Relaxed surfaces of BaSr3In6Ga2Ge15 (R3)

Miller indices refer to the conventional cell with roughly a = 15.8 Å, c = 19.3 Å. A slab's termination, or an adsorbate's site, needn't be the most stable one. Unless it was free, the lattice is the bulk crystal's, which may come from another functional.

A (02-21) slab (4 Ba, 8 Ga, 60 Ge, 24 In and 12 Sr atoms), relaxed in r2SCAN with the first 46 atoms held:
108
Lattice="15.7282 0 0 -7.8641 13.7829 0 0 0 29.4407" pbc="T T F"
Sr -3.657 8.983 12.433
Ge 10.868 3.18 12.562
Ge 6.945 1.485 12.671
Ge 11.247 5.666 12.695
In 5.374 7.398 12.681
Ge 7.864 8.305 12.701
Ge 5.013 3.093 12.812
Ge 3.787 9.535 12.89
Sr 1.516 12.178 12.9
In -1.812 5.939 13.04
In -2.073 12.857 12.964
Sr 2.232 5.181 13.201
Ga 12.919 2.011 13.411
In 5.416 11.553 13.378
Ge -0.792 3.535 13.498
Ge 7.864 10.582 13.495
Ge -4.568 13.274 13.613
Ga 2.96 1.925 13.658
In 8.847 2.534 14.241
Ge 5.424 5.128 14.237
In 9.352 6.826 14.321
Ge -0.153 9.455 14.33
Ba 0 0.219 14.688
Ge 7.747 4.829 15.11
In 2.414 9.12 15.115
Ge -0.943 11.706 15.135
Ge -1.462 7.492 15.208
Sr 11.98 4.316 15.68
Ge 12.493 1.092 15.769
Ga 0 3.69 15.899
Ge -4.954 12.364 15.885
Ge 4.963 12.358 15.9
Ge 2.315 2.666 15.989
In 8.716 10.642 15.99
Sr 5.348 0.813 16.098
Ge 10.099 1.451 16.307
In 3.886 4.757 16.431
Sr 6.173 7.548 16.547
Ge 9.706 8.26 16.545
Ge -2.904 11.2 16.601
Ge 0 6.1 16.74
Ge 2.381 6.968 16.71
In -3.397 8.559 16.723
In 1.003 12.895 16.678
Ge 3.02 11.134 16.792
Ge 14.205 2.214 17.284
Ge 7.538 4.745 8.185
Ge 6.223 2.667 8.632
In 10.087 4.649 8.857
Ge 6.955 6.921 8.919
Ge 3.039 8.056 8.988
Ge -2.698 7.648 9.118
Ge -3.235 10.102 9.625
Ge 2.383 11.752 9.556
Ga 0.257 12.892 9.844
In 1.262 6.297 9.883
Ge -5.501 10.695 9.894
Ge 1.691 3.657 9.999
Ge 4.8 6.611 10.133
Ge 7.859 1.574 10.246
In 4.402 3.974 10.214
In 8.972 8.321 10.192
Sr 5.511 9.75 10.156
Ge 10.307 2.382 10.26
Ge 11.066 6.631 10.333
In 11.532 0.024 10.401
Sr 3.563 0.67 10.397
Sr -1.785 3.215 10.486
Ge 0.066 0.497 10.806
Ge -1.481 11.401 10.817
Ge -0.994 7.295 10.917
Ge 2.247 9.613 10.88
Ba 7.711 4.775 11.641
Ga -0.146 9.455 11.754
In -6.405 12.169 11.911
Ge 13.618 0.075 11.985
Ge 1.003 2.451 12.09
Ge 2.357 0.592 17.47
Ge 6.869 11.968 17.487
Ge 7.787 4.843 17.588
Ba -0.14 9.536 17.79
Ga -0.063 0.363 18.092
In 9.451 2.874 18.469
Ge 8.846 6.997 18.524
Ge 5.491 4.63 18.576
Sr 1.597 3.773 18.812
Sr 3.454 13.67 18.822
Ge 3.018 7.817 19.041
Ge -0.818 6.132 19.122
In 13.401 3.919 19.196
In 5.942 10.187 19.212
Ge 3.273 10.331 19.167
In -2.559 12.105 19.212
Ge -0.056 13.155 19.155
Ge -2.725 7.759 19.261
Sr -5.285 9.853 19.33
Ge 3.602 0.485 19.63
In 5.783 2.012 19.62
Ga 11.072 6.23 19.585
Ga 5.247 6.877 19.576
Ge 7.312 8.136 20.217
Ge 11.136 3.923 20.376
Ge 8.276 1.417 20.493
In 0.83 7.629 20.685
In 1.042 11.227 20.695
Ge -2.529 9.743 20.858
Ba 7.984 4.704 20.957
Ge -0.381 9.505 22.127

A (12-32) slab (6 Ba, 12 Ga, 90 Ge, 36 In and 18 Sr atoms), relaxed in r2SCAN with the first 54 atoms held:
162
Lattice="15.8686 0 0 0.1397 19.2913 0 0 0 29.0357" pbc="T T F"
Ge 12.806 14.945 12.454
Ge 3.463 5.302 12.563
In 10.14 14.666 12.666
Ge 8.134 1.275 12.818
Sr 9.615 4.238 12.779
In 9.118 8.528 12.777
Ge 8.136 11.048 12.836
In 7.351 18.044 12.822
In 6.057 4.846 12.871
Ga 3.205 7.707 13.318
Ge 13.193 7.692 13.314
Ge 3.316 17.369 13.342
Ge 13.245 17.231 13.412
Ge 1.578 3.894 13.537
In 14.659 13.354 13.556
Ge 15.214 9.186 13.703
Ge 5.782 10.911 13.718
Ge 10.487 1.148 13.775
Ge 7.232 7.018 13.935
In 1.294 18.991 13.895
Ge 13.793 5.423 14.11
Ge 9.266 16.687 14.068
Ge 9.7 12.479 14.195
In 2.769 14.92 14.194
Ge 6.827 2.788 14.281
Sr 1.892 11.141 14.3
Ge 11.167 8.413 14.515
Ge 5.298 8.552 14.509
Ge 5.294 18.168 14.467
Ga 11.212 18.085 14.61
Ge 1.168 7.802 14.821
Sr 13.54 1.063 14.928
Ge 2.224 1.928 14.903
Ga 0.205 5.473 15.023
Ge 14.339 11.134 14.963
Ge 15.216 17.37 14.972
Ge 0.239 15.037 15.073
In 4.784 1.374 15.226
In 11.697 10.927 15.283
Ge 10.612 2.672 15.811
In 5.751 12.489 15.883
Sr 3.394 5.019 16.007
Ge 8.288 6.149 16.049
Sr 11.431 14.796 16.035
Ga 8.289 3.64 16.062
In 12.195 4.783 16.073
Ge 8.289 13.359 16.061
Ba 8.124 0.077 16.157
Ba 8.244 9.742 16.185
Ge 8.284 15.821 16.171
Ge 4.19 14.558 16.425
Ge 10.635 6.956 16.475
Sr 13.924 7.918 16.537
In 5.768 16.667 16.582
In 1.335 14.731 7.73
Ge 5.004 2.16 7.845
Ge 11.475 4.347 7.911
Ge 0.654 8.184 7.946
Ge 11.491 11.658 8.079
In 15.428 5.712 8.305
In 2.473 1.751 8.428
In 14.012 11.308 8.609
Ge 0.192 17.062 8.591
Sr 2.237 11.289 8.913
Ge 13.675 17.361 9.064
In 9.543 5.802 9.154
Ge 2.847 7.839 9.204
Ga 11.202 13.789 9.197
Ge 7.136 15.448 9.18
In 6.527 0.603 9.296
Ge 5.162 4.071 9.278
Ge 5.871 11.432 9.347
Ge 15.287 13.532 9.324
Ge 1.307 3.903 9.415
Ge 9.972 10.529 9.506
Ge 13.11 5.133 9.636
Ge 5.377 13.799 9.574
Ge 1.725 18.794 9.581
In 10.765 2.545 9.722
Ge 14.826 9.053 9.668
Ge 3.146 14.773 9.864
Ge 13.281 15.014 9.921
Ga 3.196 5.403 10.024
Ge 10.095 8.245 10.305
Ge 9.025 14.263 10.252
Ge 7.293 4.578 10.426
Ga 8.128 11.874 10.432
Ge 6.452 17.492 10.377
Ge 8.232 2.237 10.53
In 12.688 7.564 10.544
Sr 10.822 17.241 10.692
In 3.772 17.291 10.651
Sr 5.618 7.909 10.769
In 13.82 18.915 11.297
Ge 2.628 9.144 11.361
Ge 0.291 0.519 11.475
Ge 0.315 3 11.507
Ga 0.284 10.046 11.51
Ge 0.292 12.552 11.479
Ba 0.355 6.576 11.606
In 4.323 11.279 11.566
Ba 0.35 16.077 11.718
Sr 12.597 10.702 11.844
Sr 3.416 1.686 11.853
Ge 12.052 1.674 11.913
In 13.651 3.815 11.927
Ge 2.66 13.389 11.904
Sr 6.732 14.126 12.575
Sr 2.071 17.192 16.95
Ge 4.832 8.469 16.972
Ge 11.579 18.155 17.064
In 2.11 8.268 17.19
In 1.242 2.131 17.303
Ge 0.218 4.619 17.375
In 15.205 11.63 17.427
Ge 0.315 14.177 17.402
In 14.196 17.649 17.458
Ge 5.271 1.255 17.838
Ga 11.189 1.347 17.837
Ge 5.31 10.736 17.965
Ge 11.272 10.988 17.957
Ge 9.721 16.756 18.119
In 6.675 6.836 18.172
Ge 7.323 2.817 18.308
Ge 13.744 4.321 18.31
Ge 15.182 0.622 18.391
Ge 2.671 14.111 18.356
In 9.325 12.728 18.549
Ga 3.08 11.634 18.559
Ge 1.779 6.061 18.799
In 10.704 8.512 18.838
Ge 1.149 10.113 18.776
Ge 5.934 18.258 18.761
Sr 10.005 4.838 18.948
Ge 14.921 15.609 18.997
Ge 3.275 2.056 19.089
Sr 5.876 13.916 19.109
Ge 13.255 2.012 19.317
Ge 13.249 11.627 19.253
Ga 8.331 18.533 19.32
In 4.074 4.601 19.488
Ge 8.07 8.721 19.519
Ge 7.3 10.952 19.488
In 12.689 14.204 19.495
Ge 9.163 1.515 19.575
Ge 10.194 15.005 19.844
Ge 6.736 4.731 19.937
Sr 3.691 8.379 20.049
Ge 1.093 18.845 19.998
In 14.175 6.26 20.149
Sr 11.703 18.621 20.104
Ga 0.91 16.49 20.415
In 3.824 17.727 20.38
Ba 0.333 3.215 20.558
Ba 0.317 12.759 20.609
Ge 3.034 15.11 20.704
In 13.997 9.486 20.77
Sr 5.916 1.593 20.854
Ge 12.116 7.644 20.921
Ge 0.887 6.686 21.082
Ge 0.829 9.296 21.205
Ge 2.718 0.846 21.299

A (01-12) slab (4 Ba, 8 Ga, 60 Ge, 24 In and 12 Sr atoms), relaxed in r2SCAN with the first 50 atoms held:
108
Lattice="11.1713 0 0 0 15.7282 0 0 0 31.5409" pbc="T T F"
Ge 10.014 5.612 12.347
Ge 4.409 2.44 12.425
Ge 1.387 5.549 12.44
In 7.161 2.491 12.46
Ga 9.339 8.015 12.941
Ge 7.891 0 12.998
Ge 3.662 0.117 12.967
Ga 2.276 7.864 12.957
Sr 2.915 11.612 13.137
Ge 0.272 9.387 13.239
Sr 8.6 11.521 13.169
In 5.75 14.24 13.471
Ge 8.788 4.077 13.86
In 2.843 3.979 14.005
Ge 5.783 9.326 14.58
In 0.185 14.131 14.562
Ge 2.29 0.01 15.011
Ge 9.296 0 14.957
Ge 3.763 7.864 15.031
Ge 7.893 8.017 14.992
In 10.157 2.448 15.421
In 7.168 5.45 15.441
Sr 10.943 6.349 15.389
Ge 4.49 5.483 15.507
Ge 1.633 2.32 15.619
Sr 5.058 1.691 15.707
In 0.291 9.937 15.834
Ge 5.642 13.886 16.115
In 5.784 11.261 16.433
Ge 0.258 12.432 16.604
Ge 9.271 8.807 16.946
Ge 2.431 8.783 16.982
Ge 3.497 14.745 17.016
In 7.909 14.877 17.032
Ba 0.234 0 17.902
Ga 2.435 2.809 17.889
Ge 9.364 2.901 17.947
Ge 3.879 4.86 17.868
Ge 8.014 10.768 17.854
Ge 9.377 12.818 17.937
Ge 7.849 4.844 17.971
Ba 5.855 7.864 17.951
Ge 3.664 10.715 18.022
Ga 2.222 12.768 18.041
Ge 3.631 0.792 18.837
Ge 8.163 0.976 18.944
In 2.385 6.881 18.868
In 9.355 6.862 18.892
Ge 0.326 3.235 19.289
Sr 11.08 10.38 19.397
In 0.216 2.392 8.242
Ge 5.428 6.276 8.22
Ge 0.148 4.996 8.305
Ge 9.302 0.907 8.878
In 5.809 3.803 8.941
Ge 3.255 7.07 8.949
Ge 2.247 1.027 9.222
In 7.541 6.807 9.571
Ge 3.947 12.807 9.723
Ge 8.093 2.775 9.928
Ge 9.402 4.919 9.92
Ba 0.204 7.906 9.913
Ge 9.238 10.841 9.894
Ga 2.047 4.971 9.975
Ba 5.868 15.695 10.041
Ge 3.509 2.87 10.148
Ga 2.592 10.828 10.164
Ge 7.853 12.808 10.337
Ge 3.529 8.663 10.919
In 2.351 14.694 10.916
In 9.438 14.922 10.921
Ge 8.141 8.924 11.006
Ge 0.226 11.09 11.244
Ge 5.703 12.324 11.505
Sr 10.992 2.529 11.753
Sr 4.673 5.823 11.763
In 5.769 9.642 11.884
Ge 0.247 13.468 11.988
Ge 5.835 4.557 19.402
Sr 5.107 13.589 19.648
In 5.869 1.887 19.75
Ge 0.308 5.618 19.972
Ge 4.494 10.317 20.341
Ge 1.485 13.418 20.349
Ge 10.082 13.451 20.287
In 7.275 10.402 20.355
Ga 2.298 0.083 20.86
Ga 9.461 0.243 20.917
Sr 3.006 3.761 20.949
Ge 7.849 7.79 21.043
Ge 3.676 8.003 20.97
Sr 8.712 3.618 21.095
Ge 0.386 1.729 21.395
In 5.711 6.059 21.745
Ge 8.754 12.038 21.915
In 2.934 11.843 22.003
Ge 6.192 0.925 22.231
In 10.799 6.788 22.293
Ge 1.685 8.517 22.359
Ge 4.12 15.404 22.622
Sr 0.066 14.447 22.984
Sr 5.776 9.168 23.062
In 7.228 13.835 23.201
Ge 8.371 0.512 23.255
In 9.815 9.92 23.267
Ge 8.55 7.524 23.517
Ge 1.231 10.529 23.52
Ge 4.65 13.255 23.515

A (10-14) slab (6 Ba, 12 Ga, 90 Ge, 36 In and 18 Sr atoms), relaxed in r2SCAN with the first 59 atoms held:
162
Lattice="15.7282 0 0 0 19.2918 0 0 0 29.38" pbc="T T F"
Ge 11.651 14.523 12.054
Ge 5.424 6.743 12.23
Ge 10.116 16.465 12.202
Sr 2.232 7.779 12.292
Sr 13.212 17.742 12.494
Ge 11.247 8.281 12.781
Ge 4.629 18.068 12.776
In 13.916 7.933 13.052
In 0.851 11.414 13.135
Ge 0 13.909 13.096
Ge 2.235 17.527 13.13
Ge 14.809 1.871 13.195
Ge 0 4.233 13.181
Ga 10.824 0.88 13.626
Ge 10.885 10.607 13.62
Ga 5.055 1.126 13.714
Ge 4.961 10.798 13.688
In 9.352 6.646 13.928
Ge 6.341 16.543 13.885
Ge 2.381 4.255 14.049
Ge 8.847 2.449 14.092
In 13.28 14.018 14.068
In 0.983 0.293 14.23
Ge 6.921 12.259 14.206
Ge 10.18 17.835 14.347
Ge 14.752 9.986 14.432
In 5.374 8.28 14.513
Sr 6.173 4.413 14.631
Ge 14.266 5.753 14.586
In 1.597 15.406 14.565
Sr 9.38 14.491 14.696
Ge 12.877 1.716 14.801
Ge 3.004 1.965 14.89
Ge 2.911 11.505 14.858
Ge 12.827 11.489 14.852
Ge 7.072 1.027 15.237
Ge 9.706 4.41 15.343
Ge 7.864 8.253 15.42
In 8.867 10.707 15.383
In 5.791 14.42 15.376
Ga 7.864 17.916 15.372
In 12.331 4.229 15.64
Ge 3.296 13.769 15.787
Sr 4.116 18.131 16
Sr 12.071 8.515 16.1
In 2.414 5.832 16.215
Ge 13.408 15.361 16.357
In 11.75 17.376 16.435
Ba 0 12.687 16.506
Ge 15.611 18.696 16.518
Ba 0 3.021 16.563
Ge 15.575 6.614 16.556
Ge 3.787 8.054 16.648
Ga 15.577 9.123 16.579
Ge 15.719 16.235 16.552
Ge 13.288 0.274 16.824
Ge 2.252 9.996 16.796
Sr 10.096 1.31 16.886
Sr 5.348 11.273 17.088
Ge 7.666 1.331 7.677
Ge 3.31 14.558 7.929
Ge 10.028 4.582 8.183
Ge 6.972 8.268 8.521
In 8.53 18.309 8.639
In 5.798 14.32 8.72
Ge 12.782 17.437 8.724
Ge 12.233 5.099 9.014
Ge 8.017 10.398 9.064
Ge 0.96 8.934 9.17
Sr 5.875 5.122 9.281
Ga 2.819 7.212 9.301
Ge 10.44 10.811 9.293
In 5.706 0.923 9.403
Ge 3.015 16.401 9.425
In 9.007 6.704 9.518
In 1.768 13.09 9.517
In 9.196 2.457 9.625
Ge 2.395 4.81 9.573
Ga 12.907 7.31 9.71
Ge 14.718 18.629 9.726
Ge 14.054 3.886 9.809
Ge 6.948 16.454 9.774
In 13.266 15.195 10.006
Ge 5.03 8.197 10.149
Ge 6.469 12.107 10.05
Ge 10.778 17.982 10.166
Ge 10.838 8.536 10.273
Ge 4.908 17.749 10.282
Sr 1.023 2.093 10.56
Ge 15.143 7.631 10.654
Ge 1.787 10.716 10.716
In 13.522 1.487 10.757
Ga 0.164 5.258 10.781
Ge 15.677 14.507 10.762
In 0.858 17.048 10.819
In 4.434 10.688 11.033
Ge 10.988 0.962 11.126
Sr 13.379 10.543 11.054
In 10.246 12.298 11.546
Ge 5.514 2.491 11.666
In 3.8 4.556 11.84
Ge 7.826 3.369 11.905
Sr 11.148 4.109 11.95
Ge 7.777 5.856 11.886
Ga 7.729 15.604 11.943
Ge 7.72 13.094 11.978
Ba 7.887 9.377 12.128
Ba 7.885 19.092 12.117
Sr 4.469 14.484 12.165
Ge 3.321 1.855 17.35
Ge 12.458 11.598 17.358
In 6.026 1.529 17.566
Ge 7.744 7.379 17.687
Ge 10.054 11.015 17.746
Ge 7.755 17.025 17.702
In 8.745 4.932 17.776
Ge 6.924 14.656 17.755
Ga 2.919 13.648 18.177
Ge 3.003 4.172 18.289
Ge 12.851 4.309 18.32
Ga 12.836 14.026 18.353
Ge 14.142 10.038 18.504
In 1.437 0.166 18.623
Ge 10.11 16.987 18.601
Ge 0.933 15.271 18.696
Ge 14.755 5.829 18.811
In 5.284 7.432 18.813
In 8.937 13.21 18.815
Ge 6.751 3.574 19.023
Ge 2.395 11.279 18.999
Sr 1.726 7.738 19.064
Ge 6.25 18.54 19.07
In 13.565 1.809 19.193
In 9.437 8.837 19.183
Sr 14.044 17.25 19.22
Ge 4.972 14.46 19.327
Ge 10.819 5.092 19.541
Ga 15.709 11.662 19.617
In 4.09 17.003 19.605
In 13.19 7.811 19.703
Ge 10.896 14.913 19.828
In 0.742 3.904 19.865
Ge 4.749 4.869 19.923
Ge 14.855 13.937 19.999
Sr 11.773 11.918 20.347
Ge 1.541 17.21 20.273
Sr 4.249 1.7 20.357
Ge 7.233 9.796 20.547
In 9.603 18.855 20.497
Ge 0.141 1.458 20.641
Ga 7.836 2.118 20.715
Ge 11.496 1.288 20.752
Ge 7.387 12.166 20.837
Ge 10.083 3.164 20.946
Ge 10.944 7.271 20.876
In 4.385 10.961 20.926
Ba 7.725 15.757 20.939
Ba 7.753 6.196 20.979
Sr 2.258 14.131 21.207
Ge 5.256 8.503 21.388
Ge 7.061 19.129 21.455
Ge 5.359 13.408 21.648

A (21-31) slab (6 Ba, 12 Ga, 90 Ge, 36 In and 18 Sr atoms), relaxed in r2SCAN with the first 76 atoms held:
162
Lattice="11.1713 0 0 0.2978 25.0666 0 0 0 31.3635" pbc="T T F"
Ge 5.736 3.014 12.199
Ge 5.642 7.904 12.191
Ge 2.53 17.127 12.331
Ge 9.37 17.1 12.297
Ge 7.992 14.997 12.434
Ge 3.862 14.986 12.591
In 10.356 23.658 12.878
Ge 1.831 23.805 13.062
Ge 9.264 1.132 13.241
Ga 2.335 1.048 13.31
Ge 0.227 2.511 13.344
Sr 2.915 4.364 13.417
Sr 8.6 4.365 13.513
Ba 5.954 17.759 13.507
Sr 5.148 11.036 13.637
Ge 0.258 7.912 13.726
Sr 5.256 23.692 13.687
Ge 9.377 9.3 13.778
Ga 2.222 9.383 13.857
Ge 10.114 11.731 13.888
Ge 1.486 11.8 13.977
Sr 11.043 14.851 14.143
Ge 3.86 20.596 14.322
Ge 8.09 20.589 14.443
In 2.484 18.322 14.729
In 5.784 7.383 14.783
In 9.455 18.338 14.755
In 5.761 2.595 14.87
In 7.267 14.618 15.012
Ge 4.589 14.691 15.001
Ge 9.494 22.45 15.057
Ge 2.489 22.503 15.065
Ge 8.064 1.475 15.381
Ge 3.532 1.315 15.522
Ge 0.272 3.763 15.561
Ge 8.014 8.577 15.698
Ge 3.664 8.721 15.801
Ge 8.888 12.686 15.82
In 0.291 6.399 15.853
Ba 0.135 0.179 15.981
Ge 5.783 5.016 16.039
In 2.942 12.793 15.959
In 5.948 20.572 16.004
Ge 3.979 16.738 16.334
Ge 0.409 18.942 16.252
Ge 7.948 16.831 16.382
In 0.383 21.573 16.45
In 8.108 24.152 16.517
Sr 11.08 9.92 16.55
Ge 3.696 24.096 16.637
Ga 9.339 3.049 16.77
Ga 2.276 3.016 16.919
Ge 4.508 10.81 16.924
In 7.26 10.859 16.887
Ge 5.935 18.081 17.177
Ge 5.84 22.971 17.169
Ge 2.431 7.127 17.309
Ge 9.271 7.1 17.275
Ge 7.893 4.997 17.412
Ge 3.763 4.986 17.569
In 10.257 13.658 17.856
Ge 1.732 13.805 18.04
Ge 9.463 16.198 18.219
Ga 2.534 16.114 18.288
Ge 0.426 17.577 18.322
Sr 3.113 19.43 18.395
Ba 5.855 7.759 18.485
Sr 8.798 19.432 18.491
Sr 5.049 1.036 18.615
Sr 5.157 13.692 18.665
Ge 0.457 22.979 18.704
Ga 2.42 24.449 18.835
Ge 9.576 24.366 18.756
Ge 10.014 1.731 18.866
Ge 1.387 1.8 18.955
Sr 10.943 4.851 19.121
Ge 2.139 8.795 7.645
In 10.678 9.332 7.816
Ge 9.543 11.816 7.838
Ge 0.449 17.478 8.341
Ge 0.575 12.887 8.465
Ga 2.283 11.081 8.573
Ge 1.801 21.843 8.638
Ge 3.893 5.811 8.888
Sr 5.303 8.645 9.069
Ga 1.967 19.361 9.105
Sr 9.053 15.037 9.186
In 5.839 17.358 9.237
Ge 10.622 21.394 9.227
In 9.586 3.116 9.301
Sr 2.896 15.282 9.278
Sr 5.956 21.936 9.296
Ge 10.103 19.074 9.434
Ge 9.232 7.722 9.641
Ge 8.41 5.471 9.927
Ge 2.294 7.564 9.866
In 2.758 3.758 10.006
Ge 8.343 11.538 10.077
Ge 4.848 24.676 10.089
In 6.012 12.661 10.284
Sr 0.568 0.718 10.542
Ge 3.734 11.358 10.63
Ge 8.027 18.419 10.592
Ge 9.079 22.629 10.71
In 7.415 24.75 10.668
Ge 0.408 13.795 10.78
Ge 3.758 18.677 10.768
In 5.79 5.478 10.89
In 0.378 16.557 10.926
In 3.068 22.783 10.875
Ge 5.883 15.22 11.039
Ba 0.242 10.296 11.112
Ge 3.837 1.609 11.314
Ge 7.933 2.07 11.319
Ge 0.327 3.976 11.278
In 11.232 6.66 11.287
In 7.916 9.193 11.475
Ge 3.471 9.034 11.655
Ga 9.393 13.006 11.802
In 7.504 20.734 11.907
Ge 4.63 20.751 11.937
Ga 2.428 13.015 12.007
Sr 0.918 20.468 12.262
Ge 3.732 10.548 19.302
Ge 7.931 10.614 19.487
In 2.294 8.266 19.734
In 6.012 22.595 19.734
In 9.308 8.279 19.803
Ge 4.538 4.585 19.939
In 5.973 17.669 19.91
In 7.236 4.336 20.007
Ge 9.479 12.421 20.117
Ge 2.412 12.501 20.071
Ge 8.317 16.538 20.424
Ge 3.734 16.35 20.49
Ge 0.44 18.838 20.533
Ge 8.227 23.795 20.739
Ge 3.887 23.954 20.824
Ba 0.403 15.22 20.884
Ge 6.032 20.182 20.881
In 3.018 2.654 21.001
In 0.342 10.905 20.969
In 0.431 21.502 21.009
Ge 9.265 2.843 21.063
Ge 4.211 6.779 21.114
In 5.768 10.545 21.107
Ge 7.535 6.731 21.236
In 7.837 14.104 21.316
Sr 11.429 24.915 21.389
In 7.16 1.219 21.463
Ge 0.257 8.307 21.487
Ge 3.788 14.067 21.494
Ga 2.601 18.254 21.621
Ga 9.482 18.314 21.685
Ge 3.707 20.378 21.797
Ge 8.339 20.406 21.84
Ge 4.547 0.84 22.137
Ge 5.859 8.048 22.293
Ge 5.728 12.945 22.283
Ge 2.637 22.484 22.49
Ge 9.425 22.486 22.563
Ba 5.959 22.808 23.194

A (2-1-13) slab (6 Ba, 12 Ga, 90 Ge, 36 In and 18 Sr atoms), relaxed in r2SCAN with the first 63 atoms held:
162
Lattice="11.1713 0 0 0.0993 24.8906 0 0 0 30.5291" pbc="T T F"
Ga 2.376 20.934 12.314
Ga 9.439 21.072 12.251
Ge 10.114 18.605 12.454
Sr 11.08 15.389 12.603
Ge 1.486 18.575 12.562
Ge 3.879 9.669 12.913
Ge 7.849 9.687 13.017
In 2.385 11.904 13.217
In 9.355 11.893 13.246
Ge 5.642 2.758 13.388
Ge 5.882 22.837 13.386
Ge 4.508 15.623 13.539
Ga 2.435 7.732 13.587
Ge 9.364 7.837 13.612
In 7.26 15.682 13.556
In 7.909 3.989 13.941
Ge 3.497 3.859 13.968
Ge 7.992 21.728 14.194
Ge 0.258 1.535 14.315
Ge 3.862 21.595 14.28
Ge 8.888 17.632 14.377
In 0.39 23.816 14.38
In 5.784 0.371 14.526
Ba 0.234 5.073 14.494
Ge 5.835 9.801 14.493
In 2.942 17.585 14.546
Ge 0.31 11.057 14.628
Ge 0.326 8.582 14.778
Ge 3.761 13.594 14.793
Ge 7.991 13.493 14.859
Ge 3.631 6.122 15.128
Sr 11.043 20.273 15.103
Ge 8.163 6.331 15.171
In 7.267 19.437 15.438
Ge 9.377 2.326 15.456
Ge 4.589 19.49 15.49
Ga 2.222 2.313 15.57
In 5.861 7.412 15.761
In 5.849 12.234 15.782
Ge 2.53 23.088 15.836
Ge 9.37 23.099 15.794
Ge 8.014 0.356 16.03
Ge 3.664 0.36 16.207
Sr 3.014 9.636 16.304
Sr 8.699 9.56 16.363
In 10.257 16.586 16.376
Ge 1.732 16.527 16.604
Ge 9.395 14.118 16.717
Sr 5.148 3.481 16.761
Ge 2.389 14.144 16.764
In 0.284 12.478 16.851
Sr 5.157 15.96 16.888
Ba 5.954 22.526 17.048
Ge 0.371 7.56 17.11
Ga 2.376 6.026 17.327
Ga 9.439 6.164 17.264
Ge 10.114 3.697 17.467
Sr 11.08 0.481 17.616
Ge 1.486 3.667 17.576
Ge 3.979 19.652 17.926
Ge 7.948 19.669 18.03
In 2.484 21.887 18.23
In 9.455 21.876 18.259
Ge 4.16 24.54 7.882
Ge 7.897 24.548 8.042
Ge 4.628 5.714 8.203
Ge 5.667 17.708 8.206
Ge 5.911 12.976 8.325
Ge 9.426 22.584 8.333
In 2.698 1.777 8.606
In 9.092 1.855 8.663
In 7.189 6.262 8.868
Ge 0.33 16.67 8.931
Ga 2.709 22.938 8.982
Ge 9.207 7.983 9.07
In 7.708 18.861 9.293
Ge 7.617 11.748 9.499
Ge 4.208 11.759 9.524
In 0.379 14.085 9.479
In 5.781 15.386 9.463
Ge 3.898 18.627 9.476
Ba 0.344 20.055 9.5
Ge 0.323 1.051 9.576
In 3.303 7.441 9.601
Ge 5.947 24.728 9.616
Ge 3.799 3.887 9.682
Ge 0.329 23.458 9.709
Ge 7.852 3.823 9.81
Ge 8.221 21.274 10.12
Ge 3.665 20.96 10.179
In 7.278 9.243 10.43
Ge 9.516 17.189 10.372
Ge 4.601 9.57 10.538
Ga 2.186 17.165 10.588
In 5.797 2.346 10.674
Ge 9.333 13.066 10.724
In 5.872 22.301 10.723
Ge 2.498 13.031 10.787
Ge 8.05 15.249 10.975
In 10.029 6.53 11.215
Ge 3.672 15.245 11.176
Sr 0.093 9.631 11.254
Sr 8.718 24.242 11.411
Ge 1.601 6.662 11.518
Ge 9.324 4.06 11.72
Ge 2.329 4.282 11.676
In 0.301 2.478 11.803
Sr 3.31 24.701 11.886
Sr 5.376 5.677 11.974
Ge 0.39 22.474 12.086
Ba 5.911 12.638 12.283
Sr 5.365 18.955 12.388
Ge 5.964 8.022 18.352
Ge 5.797 12.778 18.376
Ge 4.535 0.723 18.507
In 7.374 0.751 18.619
Ga 2.517 17.712 18.602
Ge 9.471 17.796 18.697
Ge 3.602 13.831 18.934
In 8.013 14.064 19.038
Ge 3.932 6.659 19.217
Ge 8.115 7.016 19.193
Ge 0.133 11.545 19.327
In 0.221 8.905 19.405
Ba 0.298 14.944 19.366
Ge 5.928 19.887 19.484
Ge 9.172 2.608 19.564
In 6.09 10.393 19.552
Ge 0.412 21.023 19.606
In 2.893 2.683 19.672
In 7.297 4.491 19.695
Ge 3.912 23.537 19.763
Ge 0.421 18.513 19.865
Sr 11.182 5.472 20.024
Ge 3.746 16.073 20.104
Ge 7.966 23.407 20.127
Ge 4.78 4.533 20.21
In 6.029 17.351 20.346
Ge 8.419 16.355 20.436
Ga 2.204 12.324 20.469
Ge 3.533 10.174 20.612
Ge 9.371 12.41 20.722
Ge 2.497 8.022 20.89
Ge 9.312 8.14 21.124
Sr 3.032 19.818 21.138
Sr 8.872 20.039 21.13
Ge 2.043 24.489 21.057
In 5.808 22.072 21.305
Sr 5.3 0.74 21.509
Ge 8.048 10.367 21.523
In 10.544 1.24 21.571
Sr 5.064 12.973 21.578
In 11.192 22.856 21.602
Ba 5.902 7.611 21.71
Ge 2.017 1.833 22.083
Ga 2.114 15.865 22.054
Ga 10.138 15.948 22.234
Sr 0.204 10.542 22.336
Ge 0.574 17.857 22.342
Ge 8.937 24.098 22.37
Ge 1.814 13.503 22.695
Ge 10.389 13.564 22.833
